Relaxed structures from a DFT study of S at the (11-24)[1-100] symmetric tilt grain boundary in hcp Ru

They can include metastable forms and reference structures, such as a clean host or a free molecule. Learned potentials proposed many of the starting structures, and made any amorphous part.

A periodic cell (119 Ru and 1 S atoms), relaxed in r2SCAN with the first 20 atoms held:
120
Lattice="4.6836 -6.8859 0 4.6836 6.8859 0 0 0 25.7668" pbc="T T T"
Ru 4.286 -2.728 0
Ru 2.739 0.715 0
Ru 7.423 0.715 0
Ru 4.286 4.158 0
Ru 5.076 -5.179 1.162
Ru 1.949 -1.736 1.162
Ru 6.634 -1.736 1.162
Ru 5.076 1.707 1.162
Ru 4.274 -0.718 1.78
Ru 2.751 2.725 1.78
Ru 7.434 2.725 1.78
Ru 4.275 6.168 1.78
Ru 4.274 -0.718 23.987
Ru 2.751 2.725 23.987
Ru 7.434 2.725 23.987
Ru 4.275 6.168 23.987
Ru 5.076 -5.179 24.605
Ru 1.949 -1.736 24.605
Ru 6.634 -1.736 24.605
Ru 5.076 1.707 24.605
Ru 5.047 -3.055 2.622
Ru 1.983 0.389 2.622
Ru 6.668 0.389 2.621
Ru 5.046 3.833 2.621
Ru 4.258 -5.436 3.562
Ru 2.774 -1.992 3.567
Ru 7.458 -1.993 3.566
Ru 4.261 1.449 3.565
Ru 5.079 -0.929 4.342
Ru 1.958 2.513 4.345
Ru 6.641 2.515 4.341
Ru 5.078 5.955 4.344
Ru 4.308 -3.315 5.198
Ru 2.735 0.128 5.199
Ru 7.415 0.122 5.202
Ru 4.304 3.566 5.2
Ru 5.087 -5.687 6.019
Ru 1.956 -2.241 6.022
Ru 6.635 -2.248 6.024
Ru 5.086 1.197 6.019
Ru 4.301 -1.199 6.887
Ru 7.436 2.249 6.879
Ru 2.741 2.253 6.895
Ru 4.298 5.694 6.885
Ru 5.083 -3.579 7.713
Ru 1.967 -0.122 7.709
Ru 6.656 -0.124 7.708
Ru 5.078 3.321 7.689
Ru 4.306 0.929 8.55
Ru 4.311 -5.958 8.573
Ru 2.744 -2.506 8.57
Ru 7.421 -2.515 8.566
Ru 5.123 -1.448 9.342
Ru 6.606 2.008 9.322
Ru 5.117 5.445 9.341
Ru 1.929 1.994 9.426
Ru 4.328 -3.826 10.278
Ru 2.718 -0.405 10.266
Ru 7.425 -0.366 10.279
Ru 4.334 3.061 10.265
Ru 5.005 -6.194 11.146
Ru 1.93 -2.72 11.108
Ru 6.61 -2.706 11.111
Ru 5.128 0.685 11.101
S 2.993 1.612 11.527
Ru 4.292 -1.719 11.739
Ru 7.406 1.758 11.725
Ru 4.283 5.159 11.73
Ru 5.015 -4.137 12.919
Ru 1.921 -0.734 12.924
Ru 6.632 -0.711 12.889
Ru 5.108 2.763 12.95
Ru 2.689 1.767 13.772
Ru 4.263 -1.708 14.055
Ru 7.398 1.755 14.056
Ru 4.267 5.165 14.051
Ru 5.061 -6.171 14.63
Ru 1.913 -2.721 14.655
Ru 6.604 -2.73 14.65
Ru 5.082 0.702 14.66
Ru 4.31 -3.83 15.519
Ru 2.683 -0.356 15.473
Ru 7.362 -0.384 15.486
Ru 4.264 3.011 15.473
Ru 5.095 -1.441 16.44
Ru 1.918 2.001 16.362
Ru 6.58 2.002 16.443
Ru 5.09 5.431 16.436
Ru 4.281 -5.962 17.201
Ru 2.716 -2.503 17.208
Ru 7.399 -2.514 17.201
Ru 4.28 0.929 17.201
Ru 1.946 -0.122 18.046
Ru 5.064 -3.579 18.052
Ru 6.635 -0.124 18.066
Ru 5.048 3.32 18.06
Ru 4.279 -1.199 18.885
Ru 2.721 2.248 18.867
Ru 7.412 2.247 18.885
Ru 4.276 5.69 18.884
Ru 5.071 -5.687 19.748
Ru 1.939 -2.242 19.747
Ru 6.623 -2.243 19.748
Ru 5.068 1.198 19.749
Ru 4.296 -3.319 20.568
Ru 2.717 0.127 20.565
Ru 7.402 0.127 20.572
Ru 4.292 3.564 20.566
Ru 5.067 -0.931 21.424
Ru 1.948 2.511 21.421
Ru 6.631 2.513 21.424
Ru 5.067 5.953 21.422
Ru 4.253 -5.438 22.203
Ru 2.766 -1.995 22.202
Ru 7.449 -1.996 22.201
Ru 4.252 1.447 22.202
Ru 5.043 -3.054 23.145
Ru 1.979 0.389 23.145
Ru 6.662 0.389 23.147
Ru 5.042 3.832 23.145

A periodic cell (120 Ru and 1 S atoms), relaxed in r2SCAN with the first 20 atoms held:
121
Lattice="4.6836 -6.8859 0 4.6836 6.8859 0 0 0 25.7668" pbc="T T T"
Ru 4.286 -2.728 0
Ru 2.739 0.715 0
Ru 7.423 0.715 0
Ru 4.286 4.158 0
Ru 5.076 -5.179 1.162
Ru 1.949 -1.736 1.162
Ru 6.634 -1.736 1.162
Ru 5.076 1.707 1.162
Ru 4.274 -0.718 1.78
Ru 2.751 2.725 1.78
Ru 7.434 2.725 1.78
Ru 4.275 6.168 1.78
Ru 4.274 -0.718 23.987
Ru 2.751 2.725 23.987
Ru 7.434 2.725 23.987
Ru 4.275 6.168 23.987
Ru 5.076 -5.179 24.605
Ru 1.949 -1.736 24.605
Ru 6.634 -1.736 24.605
Ru 5.076 1.707 24.605
Ru 5.043 -3.055 2.607
Ru 1.982 0.388 2.608
Ru 6.665 0.387 2.61
Ru 5.043 3.83 2.608
Ru 4.254 -5.438 3.543
Ru 2.768 -1.996 3.546
Ru 7.455 -1.996 3.545
Ru 4.254 1.446 3.546
Ru 5.072 -0.932 4.317
Ru 1.951 2.512 4.317
Ru 6.634 2.51 4.318
Ru 5.073 5.951 4.322
Ru 4.298 -3.32 5.167
Ru 2.723 0.124 5.167
Ru 7.41 0.122 5.17
Ru 4.3 3.566 5.171
Ru 5.078 -5.695 5.985
Ru 1.947 -2.25 5.989
Ru 6.629 -2.25 5.988
Ru 5.08 1.191 5.986
Ru 4.29 -1.198 6.839
Ru 2.734 2.245 6.833
Ru 7.42 2.241 6.84
Ru 4.288 5.683 6.845
Ru 5.063 -3.577 7.654
Ru 1.958 -0.134 7.664
Ru 6.642 -0.129 7.664
Ru 5.07 3.309 7.665
Ru 4.287 -5.965 8.509
Ru 2.734 -2.507 8.511
Ru 7.41 -2.516 8.514
Ru 4.292 0.924 8.497
Ru 5.103 -1.456 9.288
Ru 1.903 1.983 9.263
Ru 6.622 2.01 9.285
Ru 5.103 5.429 9.299
Ru 4.324 -3.854 10.215
Ru 2.687 -0.4 10.191
Ru 7.391 -0.38 10.227
Ru 4.322 3.063 10.203
Ru 5.077 -6.189 11.04
Ru 5.119 0.684 10.991
Ru 1.92 -2.748 11.067
Ru 6.612 -2.717 11.054
Ru 4.283 -1.79 11.68
Ru 7.429 1.734 11.715
Ru 2.652 1.798 11.662
Ru 4.277 5.163 11.7
Ru 5.078 -4.164 12.884
Ru 6.69 -0.764 12.884
Ru 1.95 -0.717 12.883
S 4.021 0.323 12.885
Ru 5.114 2.801 12.884
Ru 4.288 -1.787 14.087
Ru 7.434 1.736 14.051
Ru 2.656 1.8 14.103
Ru 4.279 5.164 14.066
Ru 5.078 -6.187 14.729
Ru 1.925 -2.747 14.7
Ru 6.617 -2.715 14.714
Ru 5.121 0.687 14.777
Ru 7.396 -0.378 15.541
Ru 4.325 -3.852 15.552
Ru 2.691 -0.399 15.576
Ru 4.324 3.065 15.565
Ru 5.105 -1.454 16.481
Ru 1.904 1.985 16.503
Ru 6.624 2.012 16.48
Ru 5.105 5.432 16.469
Ru 4.289 -5.963 17.259
Ru 2.736 -2.506 17.256
Ru 7.412 -2.515 17.253
Ru 4.294 0.925 17.27
Ru 5.064 -3.574 18.111
Ru 1.961 -0.133 18.103
Ru 6.645 -0.128 18.104
Ru 5.071 3.311 18.101
Ru 4.291 -1.198 18.929
Ru 2.735 2.246 18.934
Ru 7.42 2.242 18.927
Ru 4.29 5.682 18.921
Ru 5.08 -5.694 19.782
Ru 1.949 -2.249 19.779
Ru 6.631 -2.249 19.78
Ru 5.081 1.193 19.78
Ru 4.3 -3.32 20.601
Ru 2.722 0.125 20.601
Ru 7.41 0.123 20.598
Ru 4.302 3.566 20.598
Ru 5.074 -0.932 21.449
Ru 6.636 2.512 21.448
Ru 5.073 5.952 21.445
Ru 1.953 2.512 21.45
Ru 4.255 -5.439 22.223
Ru 2.77 -1.996 22.222
Ru 7.455 -1.995 22.222
Ru 4.255 1.446 22.221
Ru 5.044 -3.054 23.158
Ru 1.982 0.388 23.159
Ru 6.665 0.387 23.158
Ru 5.045 3.83 23.158

A periodic cell (120 Ru and 1 S atoms), relaxed in r2SCAN with the first 20 atoms held:
121
Lattice="4.6836 -6.8859 0 4.6836 6.8859 0 0 0 25.7668" pbc="T T T"
Ru 4.286 -2.728 0
Ru 2.739 0.715 0
Ru 7.423 0.715 0
Ru 4.286 4.158 0
Ru 5.076 -5.179 1.162
Ru 1.949 -1.736 1.162
Ru 6.634 -1.736 1.162
Ru 5.076 1.707 1.162
Ru 4.274 -0.718 1.78
Ru 2.751 2.725 1.78
Ru 7.434 2.725 1.78
Ru 4.275 6.168 1.78
Ru 4.274 -0.718 23.987
Ru 2.751 2.725 23.987
Ru 7.434 2.725 23.987
Ru 4.275 6.168 23.987
Ru 5.076 -5.179 24.605
Ru 1.949 -1.736 24.605
Ru 6.634 -1.736 24.605
Ru 5.076 1.707 24.605
Ru 5.037 -3.052 2.606
Ru 1.974 0.389 2.607
Ru 6.659 0.389 2.607
Ru 5.036 3.834 2.608
Ru 4.242 -5.434 3.544
Ru 2.757 -1.991 3.544
Ru 7.44 -1.991 3.545
Ru 4.242 1.452 3.545
Ru 5.057 -0.925 4.317
Ru 1.935 2.514 4.322
Ru 6.618 2.517 4.315
Ru 5.055 5.963 4.314
Ru 4.278 -3.31 5.165
Ru 2.704 0.131 5.162
Ru 7.386 0.132 5.163
Ru 4.277 3.573 5.167
Ru 5.05 -5.678 5.987
Ru 1.918 -2.241 5.979
Ru 6.602 -2.24 5.984
Ru 5.051 1.201 5.989
Ru 4.262 -1.184 6.837
Ru 2.707 2.255 6.842
Ru 7.386 2.256 6.836
Ru 4.255 5.697 6.833
Ru 5.027 -3.565 7.661
Ru 1.921 -0.116 7.652
Ru 6.604 -0.121 7.656
Ru 5.031 3.32 7.657
Ru 4.244 -5.941 8.504
Ru 2.695 -2.503 8.491
Ru 7.373 -2.501 8.512
Ru 4.259 0.93 8.513
Ru 5.068 -1.446 9.298
Ru 1.871 2.01 9.287
Ru 6.566 2.007 9.285
Ru 5.048 5.47 9.265
Ru 4.263 -3.826 10.207
Ru 2.648 -0.36 10.19
Ru 7.349 -0.377 10.211
Ru 4.26 3.067 10.188
Ru 5.036 -6.167 11.045
Ru 1.865 -2.721 10.954
Ru 6.581 -2.732 11.042
Ru 5.051 0.719 11.043
Ru 4.242 -1.69 11.686
Ru 2.69 1.753 11.688
Ru 7.319 1.802 11.729
Ru 4.238 5.171 11.67
Ru 5.046 -4.138 12.848
Ru 1.897 -0.582 12.77
Ru 5.024 2.699 12.776
Ru 6.735 -0.751 12.936
Ru 2.673 -3.002 13.354
Ru 2.777 1.682 14.04
Ru 4.317 5.217 14
Ru 4.591 -1.59 14.061
Ru 7.577 1.459 14.071
Ru 5.149 0.743 14.644
Ru 6.694 -2.801 14.713
Ru 0.495 0.664 14.668
S 6.422 4.04 15.351
Ru 4.399 -3.85 15.488
Ru 2.792 -0.428 15.527
Ru 4.335 3.045 15.52
Ru 7.427 -0.485 15.621
Ru 6.655 1.91 16.445
Ru 5.163 -1.48 16.511
Ru 1.957 1.961 16.456
Ru 5.092 5.475 16.504
Ru 4.33 0.895 17.224
Ru 4.325 -5.927 17.264
Ru 2.804 -2.558 17.32
Ru 7.455 -2.555 17.279
Ru 5.105 -3.584 18.091
Ru 6.68 -0.153 18.121
Ru 1.999 -0.145 18.098
Ru 5.099 3.286 18.112
Ru 4.33 -1.198 18.949
Ru 2.771 2.221 18.921
Ru 7.441 2.223 18.936
Ru 4.312 5.676 18.948
Ru 5.107 -5.706 19.779
Ru 1.966 -2.261 19.793
Ru 6.656 -2.267 19.788
Ru 5.103 1.186 19.779
Ru 4.323 -3.331 20.605
Ru 2.745 0.107 20.599
Ru 7.429 0.11 20.611
Ru 4.321 3.554 20.6
Ru 1.97 2.495 21.439
Ru 5.094 -0.946 21.454
Ru 6.652 2.503 21.452
Ru 5.09 5.944 21.453
Ru 4.27 -5.446 22.222
Ru 2.784 -2.003 22.226
Ru 7.466 -2.007 22.228
Ru 4.267 1.439 22.223
Ru 5.053 -3.058 23.16
Ru 1.989 0.385 23.159
Ru 6.671 0.387 23.161
Ru 5.049 3.825 23.157

A periodic cell (120 Ru and 1 S atoms), relaxed in r2SCAN with the first 20 atoms held:
121
Lattice="4.6836 -6.8859 0 4.6836 6.8859 0 0 0 25.7668" pbc="T T T"
Ru 4.286 -2.728 0
Ru 2.739 0.715 0
Ru 7.423 0.715 0
Ru 4.286 4.158 0
Ru 5.076 -5.179 1.162
Ru 1.949 -1.736 1.162
Ru 6.634 -1.736 1.162
Ru 5.076 1.707 1.162
Ru 4.274 -0.718 1.78
Ru 2.751 2.725 1.78
Ru 7.434 2.725 1.78
Ru 4.275 6.168 1.78
Ru 4.274 -0.718 23.987
Ru 2.751 2.725 23.987
Ru 7.434 2.725 23.987
Ru 4.275 6.168 23.987
Ru 5.076 -5.179 24.605
Ru 1.949 -1.736 24.605
Ru 6.634 -1.736 24.605
Ru 5.076 1.707 24.605
Ru 5.05 -3.062 2.606
Ru 1.986 0.382 2.609
Ru 6.671 0.383 2.604
Ru 5.05 3.826 2.605
Ru 4.264 -5.45 3.538
Ru 2.779 -2.007 3.544
Ru 7.467 -2.009 3.543
Ru 4.266 1.434 3.544
Ru 5.091 -0.949 4.311
Ru 1.964 2.493 4.317
Ru 6.647 2.5 4.312
Ru 5.087 5.933 4.322
Ru 4.319 -3.338 5.157
Ru 2.743 0.105 5.164
Ru 7.43 0.095 5.162
Ru 4.315 3.537 5.173
Ru 5.101 -5.721 5.983
Ru 1.967 -2.276 5.989
Ru 6.65 -2.274 5.987
Ru 5.108 1.165 5.977
Ru 4.321 -1.233 6.82
Ru 2.747 2.223 6.842
Ru 7.46 2.21 6.815
Ru 4.312 5.654 6.842
Ru 5.099 -3.626 7.647
Ru 6.679 -0.161 7.65
Ru 1.979 -0.156 7.669
Ru 5.09 3.275 7.651
Ru 4.334 -6.017 8.512
Ru 7.442 -2.566 8.52
Ru 2.772 -2.509 8.504
Ru 4.305 0.886 8.454
Ru 6.679 2 9.231
Ru 5.126 -1.491 9.259
Ru 5.136 5.383 9.311
Ru 1.956 1.936 9.352
Ru 4.327 -3.899 10.177
Ru 2.735 -0.494 10.194
Ru 7.451 -0.41 10.205
Ru 4.345 3.008 10.181
Ru 5.244 0.616 10.789
Ru 6.621 -2.75 11.049
Ru 5.065 -6.285 11.084
Ru 6.587 4.066 11.074
Ru 4.292 -1.856 11.669
Ru 7.418 1.701 11.698
S 2.165 1.943 11.736
Ru 4.257 5.074 11.703
Ru 3.858 0.502 12.617
Ru 4.976 -4.108 12.921
Ru 1.85 -0.947 12.897
Ru 6.575 -0.712 12.904
Ru 5.136 2.787 12.924
Ru 4.266 -1.645 14.061
Ru 7.377 1.771 14.059
Ru 2.594 1.947 14.099
Ru 4.209 5.168 14.066
Ru 5.029 -6.177 14.722
Ru 1.887 -2.721 14.741
Ru 6.537 -2.629 14.737
Ru 5.063 0.746 14.815
Ru 7.358 -0.327 15.54
Ru 4.264 -3.812 15.569
Ru 2.657 -0.341 15.55
Ru 4.283 3.103 15.588
Ru 5.052 -1.411 16.487
Ru 1.868 2.016 16.486
Ru 6.586 2.05 16.498
Ru 5.065 5.472 16.464
Ru 4.263 -5.932 17.248
Ru 2.704 -2.47 17.262
Ru 7.374 -2.482 17.259
Ru 4.257 0.954 17.275
Ru 5.035 -3.547 18.108
Ru 1.931 -0.102 18.105
Ru 6.611 -0.102 18.105
Ru 5.037 3.344 18.112
Ru 4.267 -1.166 18.94
Ru 2.706 2.276 18.934
Ru 7.398 2.267 18.931
Ru 4.264 5.713 18.923
Ru 5.057 -5.67 19.779
Ru 1.928 -2.226 19.78
Ru 6.609 -2.227 19.782
Ru 5.059 1.219 19.786
Ru 4.284 -3.3 20.603
Ru 2.704 0.145 20.604
Ru 7.391 0.142 20.601
Ru 4.283 3.584 20.603
Ru 5.058 5.968 21.443
Ru 5.059 -0.915 21.453
Ru 1.938 2.526 21.451
Ru 6.623 2.528 21.451
Ru 4.246 -5.426 22.223
Ru 2.759 -1.984 22.222
Ru 7.443 -1.984 22.223
Ru 4.244 1.46 22.223
Ru 5.038 -3.049 23.159
Ru 1.976 0.393 23.159
Ru 6.661 0.391 23.158
Ru 5.039 3.837 23.159

A periodic cell (120 Ru and 1 S atoms), relaxed in r2SCAN with the first 20 atoms held:
121
Lattice="4.6836 -6.8859 0 4.6836 6.8859 0 0 0 25.7668" pbc="T T T"
Ru 4.286 -2.728 0
Ru 2.739 0.715 0
Ru 7.423 0.715 0
Ru 4.286 4.158 0
Ru 5.076 -5.179 1.162
Ru 1.949 -1.736 1.162
Ru 6.634 -1.736 1.162
Ru 5.076 1.707 1.162
Ru 4.274 -0.718 1.78
Ru 2.751 2.725 1.78
Ru 7.434 2.725 1.78
Ru 4.275 6.168 1.78
Ru 4.274 -0.718 23.987
Ru 2.751 2.725 23.987
Ru 7.434 2.725 23.987
Ru 4.275 6.168 23.987
Ru 5.076 -5.179 24.605
Ru 1.949 -1.736 24.605
Ru 6.634 -1.736 24.605
Ru 5.076 1.707 24.605
Ru 5.043 -3.051 2.609
Ru 1.983 0.393 2.607
Ru 6.667 0.394 2.607
Ru 5.043 3.837 2.61
Ru 4.254 -5.427 3.547
Ru 2.771 -1.982 3.546
Ru 7.457 -1.983 3.546
Ru 4.258 1.463 3.547
Ru 5.075 -0.912 4.314
Ru 1.952 2.528 4.316
Ru 6.637 2.524 4.327
Ru 5.078 5.967 4.318
Ru 4.301 -3.301 5.167
Ru 2.725 0.143 5.16
Ru 7.408 0.138 5.172
Ru 4.302 3.583 5.171
Ru 5.081 -5.666 5.994
Ru 1.946 -2.231 5.99
Ru 6.624 -2.23 5.981
Ru 5.08 1.216 5.995
Ru 4.283 -1.173 6.823
Ru 2.727 2.275 6.838
Ru 4.3 5.727 6.831
Ru 7.43 2.266 6.852
Ru 5.081 -3.547 7.671
Ru 1.963 -0.107 7.655
Ru 6.649 -0.096 7.666
Ru 5.065 3.348 7.667
Ru 7.434 -2.485 8.445
Ru 4.317 -5.931 8.535
Ru 2.733 -2.497 8.505
Ru 4.277 1.004 8.504
Ru 5.031 -1.343 9.241
Ru 6.594 2.025 9.309
Ru 5.121 5.457 9.274
Ru 1.947 2.027 9.37
Ru 4.288 -3.775 10.215
Ru 2.711 -0.408 10.21
Ru 7.46 -0.325 10.222
Ru 4.29 3.084 10.287
Ru 6.482 -2.676 10.747
Ru 1.965 -2.747 11.036
Ru 5.06 -6.099 11.119
Ru 5.139 0.697 11.1
S 2.977 1.467 11.547
Ru 4.295 -1.697 11.726
Ru 7.431 1.752 11.729
Ru 4.499 5.307 11.696
Ru 2.871 3.733 12.689
Ru 6.65 -0.698 12.9
Ru 5.028 -4.164 12.98
Ru 1.951 -0.82 12.984
Ru 5.199 2.768 12.995
Ru 2.688 1.576 13.876
Ru 4.294 -1.754 14.06
Ru 7.454 1.662 14.095
Ru 4.351 5.183 14.111
Ru 5.099 -6.206 14.714
Ru 1.965 -2.798 14.732
Ru 5.114 0.639 14.708
Ru 6.573 -2.826 14.868
Ru 4.3 2.97 15.548
Ru 4.313 -3.867 15.588
Ru 2.719 -0.45 15.564
Ru 7.374 -0.438 15.575
Ru 1.948 1.942 16.433
Ru 5.08 -1.456 16.499
Ru 6.598 1.947 16.478
Ru 5.119 5.374 16.494
Ru 4.3 -6.009 17.246
Ru 2.733 -2.559 17.27
Ru 7.424 -2.566 17.283
Ru 4.289 0.905 17.259
Ru 5.081 -3.616 18.105
Ru 1.959 -0.166 18.109
Ru 6.644 -0.165 18.114
Ru 5.066 3.277 18.106
Ru 4.289 -1.236 18.934
Ru 2.732 2.213 18.922
Ru 7.425 2.212 18.924
Ru 4.293 5.663 18.937
Ru 5.081 -5.717 19.781
Ru 1.947 -2.276 19.784
Ru 6.63 -2.275 19.788
Ru 5.079 1.168 19.78
Ru 4.301 -3.345 20.6
Ru 2.727 0.1 20.602
Ru 7.41 0.098 20.604
Ru 4.302 3.541 20.6
Ru 1.954 2.494 21.448
Ru 6.638 2.493 21.444
Ru 5.076 5.935 21.45
Ru 5.076 -0.948 21.452
Ru 4.256 -5.455 22.222
Ru 2.772 -2.009 22.224
Ru 7.456 -2.011 22.223
Ru 4.257 1.431 22.221
Ru 5.046 -3.062 23.159
Ru 1.982 0.382 23.159
Ru 6.664 0.383 23.163
Ru 5.045 3.824 23.159

A periodic cell (120 Ru and 1 S atoms), relaxed in r2SCAN with the first 20 atoms held:
121
Lattice="4.6836 -6.8859 0 4.6836 6.8859 0 0 0 25.7668" pbc="T T T"
Ru 4.286 -2.728 0
Ru 2.739 0.715 0
Ru 7.423 0.715 0
Ru 4.286 4.158 0
Ru 5.076 -5.179 1.162
Ru 1.949 -1.736 1.162
Ru 6.634 -1.736 1.162
Ru 5.076 1.707 1.162
Ru 4.274 -0.718 1.78
Ru 2.751 2.725 1.78
Ru 7.434 2.725 1.78
Ru 4.275 6.168 1.78
Ru 4.274 -0.718 23.987
Ru 2.751 2.725 23.987
Ru 7.434 2.725 23.987
Ru 4.275 6.168 23.987
Ru 5.076 -5.179 24.605
Ru 1.949 -1.736 24.605
Ru 6.634 -1.736 24.605
Ru 5.076 1.707 24.605
Ru 5.043 -3.056 2.605
Ru 1.981 0.386 2.606
Ru 6.665 0.386 2.605
Ru 5.043 3.829 2.605
Ru 4.254 -5.439 3.542
Ru 2.77 -1.996 3.543
Ru 7.453 -1.996 3.542
Ru 4.252 1.445 3.54
Ru 5.072 -0.933 4.313
Ru 1.949 2.51 4.314
Ru 6.634 2.512 4.313
Ru 5.073 5.952 4.316
Ru 4.299 -3.32 5.158
Ru 2.724 0.124 5.163
Ru 7.407 0.123 5.159
Ru 4.297 3.566 5.162
Ru 5.081 -5.696 5.981
Ru 1.945 -2.253 5.983
Ru 6.627 -2.25 5.98
Ru 5.082 1.19 5.971
Ru 4.295 -1.204 6.835
Ru 2.722 2.248 6.833
Ru 7.425 2.241 6.831
Ru 4.285 5.68 6.836
Ru 6.634 -0.134 7.644
Ru 5.07 3.309 7.649
Ru 5.07 -3.582 7.655
Ru 1.956 -0.134 7.659
Ru 4.275 0.918 8.439
Ru 4.298 -5.966 8.498
Ru 2.737 -2.509 8.497
Ru 7.406 -2.516 8.509
Ru 5.107 -1.455 9.3
Ru 1.915 1.992 9.304
Ru 6.623 1.998 9.265
Ru 5.104 5.428 9.279
Ru 4.345 -3.865 10.192
Ru 2.676 -0.386 10.213
Ru 7.423 -0.386 10.183
Ru 4.304 3.052 10.189
Ru 5.065 0.753 10.896
Ru 1.945 -2.744 11.036
Ru 5.081 -6.195 11.09
Ru 6.631 -2.734 11.058
Ru 4.199 -1.835 11.665
Ru 2.724 1.744 11.722
Ru 7.446 1.768 11.679
Ru 4.347 5.099 11.663
Ru 5.059 -4.149 12.884
Ru 1.915 -0.754 12.885
Ru 7.275 -0.566 12.884
S 5.135 -0.096 12.885
Ru 5.095 2.762 12.884
Ru 2.728 1.745 14.045
Ru 4.201 -1.835 14.101
Ru 7.448 1.769 14.087
Ru 4.35 5.102 14.104
Ru 5.081 -6.194 14.678
Ru 1.948 -2.743 14.732
Ru 6.635 -2.733 14.71
Ru 5.065 0.757 14.873
Ru 4.346 -3.864 15.575
Ru 2.678 -0.385 15.554
Ru 7.426 -0.384 15.585
Ru 4.305 3.055 15.578
Ru 5.108 -1.454 16.468
Ru 1.917 1.994 16.461
Ru 6.625 2 16.502
Ru 5.105 5.431 16.489
Ru 4.3 -5.965 17.269
Ru 2.738 -2.508 17.271
Ru 7.407 -2.515 17.259
Ru 4.277 0.919 17.329
Ru 5.07 -3.58 18.11
Ru 1.959 -0.133 18.109
Ru 6.636 -0.133 18.124
Ru 5.069 3.31 18.117
Ru 4.297 -1.204 18.932
Ru 2.723 2.248 18.933
Ru 7.425 2.241 18.936
Ru 4.285 5.68 18.931
Ru 5.082 -5.695 19.786
Ru 1.946 -2.253 19.784
Ru 6.628 -2.249 19.788
Ru 5.082 1.192 19.795
Ru 4.302 -3.32 20.61
Ru 2.723 0.123 20.605
Ru 7.407 0.123 20.609
Ru 4.299 3.565 20.608
Ru 5.073 -0.933 21.453
Ru 1.951 2.51 21.452
Ru 6.635 2.513 21.454
Ru 5.074 5.953 21.451
Ru 4.255 -5.439 22.225
Ru 2.771 -1.995 22.224
Ru 7.453 -1.995 22.225
Ru 4.255 1.445 22.227
Ru 5.045 -3.056 23.161
Ru 1.981 0.387 23.161
Ru 6.666 0.387 23.163
Ru 5.044 3.83 23.162

A periodic cell (119 Ru and 1 S atoms), relaxed in r2SCAN with the first 20 atoms held:
120
Lattice="4.6836 -6.8859 0 4.6836 6.8859 0 0 0 25.7668" pbc="T T T"
Ru 4.286 -2.728 0
Ru 2.739 0.715 0
Ru 7.423 0.715 0
Ru 4.286 4.158 0
Ru 5.076 -5.179 1.162
Ru 1.949 -1.736 1.162
Ru 6.634 -1.736 1.162
Ru 5.076 1.707 1.162
Ru 4.274 -0.718 1.78
Ru 2.751 2.725 1.78
Ru 7.434 2.725 1.78
Ru 4.275 6.168 1.78
Ru 4.274 -0.718 23.987
Ru 2.751 2.725 23.987
Ru 7.434 2.725 23.987
Ru 4.275 6.168 23.987
Ru 5.076 -5.179 24.605
Ru 1.949 -1.736 24.605
Ru 6.634 -1.736 24.605
Ru 5.076 1.707 24.605
Ru 5.043 -3.054 2.613
Ru 1.982 0.387 2.615
Ru 6.665 0.388 2.612
Ru 5.043 3.831 2.614
Ru 4.255 -5.437 3.551
Ru 2.77 -1.993 3.552
Ru 7.453 -1.996 3.553
Ru 4.255 1.448 3.553
Ru 5.072 -0.93 4.328
Ru 1.952 2.511 4.329
Ru 6.635 2.513 4.328
Ru 5.073 5.955 4.325
Ru 4.299 -3.318 5.179
Ru 2.725 0.124 5.179
Ru 7.41 0.126 5.176
Ru 4.299 3.57 5.178
Ru 5.079 -5.691 5.997
Ru 1.945 -2.252 6.002
Ru 6.628 -2.247 5.996
Ru 5.078 1.189 6.005
Ru 4.287 -1.197 6.861
Ru 2.732 2.243 6.857
Ru 7.42 2.243 6.858
Ru 4.292 5.689 6.855
Ru 5.064 -3.573 7.681
Ru 1.96 -0.133 7.68
Ru 6.639 -0.133 7.674
Ru 5.066 3.313 7.68
Ru 4.298 -5.959 8.532
Ru 2.732 -2.516 8.534
Ru 7.413 -2.522 8.516
Ru 4.286 0.935 8.534
Ru 5.099 -1.433 9.316
Ru 1.911 1.987 9.311
Ru 6.604 1.997 9.314
Ru 5.109 5.425 9.302
Ru 2.688 -0.393 10.25
Ru 7.402 -0.362 10.176
Ru 4.307 -3.836 10.25
Ru 4.32 3.039 10.258
Ru 6.602 -2.778 11.011
Ru 5.089 0.714 11.044
Ru 5.067 -6.175 11.089
Ru 1.92 -2.732 11.098
Ru 4.251 -1.722 11.724
Ru 2.732 1.711 11.723
Ru 7.402 1.734 11.726
Ru 4.305 5.186 11.709
Ru 5.078 -4.185 12.884
S 6.749 -1.488 12.883
Ru 1.923 -0.716 12.883
Ru 5.073 2.702 12.883
Ru 4.255 -1.717 14.042
Ru 2.736 1.715 14.043
Ru 7.407 1.734 14.041
Ru 4.308 5.188 14.059
Ru 5.069 -6.173 14.68
Ru 1.925 -2.73 14.669
Ru 5.09 0.716 14.725
Ru 6.606 -2.775 14.757
Ru 4.308 -3.832 15.517
Ru 2.692 -0.391 15.517
Ru 4.322 3.041 15.509
Ru 7.405 -0.359 15.591
Ru 5.101 -1.431 16.453
Ru 1.913 1.989 16.455
Ru 6.606 1.999 16.453
Ru 5.112 5.428 16.466
Ru 4.301 -5.958 17.236
Ru 2.733 -2.514 17.233
Ru 4.288 0.936 17.234
Ru 7.415 -2.522 17.252
Ru 5.065 -3.571 18.085
Ru 1.963 -0.131 18.088
Ru 6.641 -0.132 18.093
Ru 5.066 3.316 18.086
Ru 4.289 -1.197 18.907
Ru 2.733 2.244 18.91
Ru 7.42 2.244 18.909
Ru 4.293 5.69 18.912
Ru 5.081 -5.689 19.77
Ru 1.948 -2.251 19.765
Ru 6.63 -2.246 19.771
Ru 5.079 1.191 19.763
Ru 4.302 -3.318 20.59
Ru 2.725 0.125 20.588
Ru 7.41 0.126 20.592
Ru 4.302 3.57 20.59
Ru 5.074 -0.93 21.439
Ru 1.953 2.512 21.438
Ru 6.636 2.513 21.438
Ru 5.074 5.956 21.442
Ru 4.255 -5.437 22.215
Ru 2.771 -1.993 22.216
Ru 7.454 -1.997 22.215
Ru 4.256 1.447 22.213
Ru 5.045 -3.055 23.153
Ru 1.982 0.387 23.153
Ru 6.665 0.389 23.155
Ru 5.045 3.83 23.152
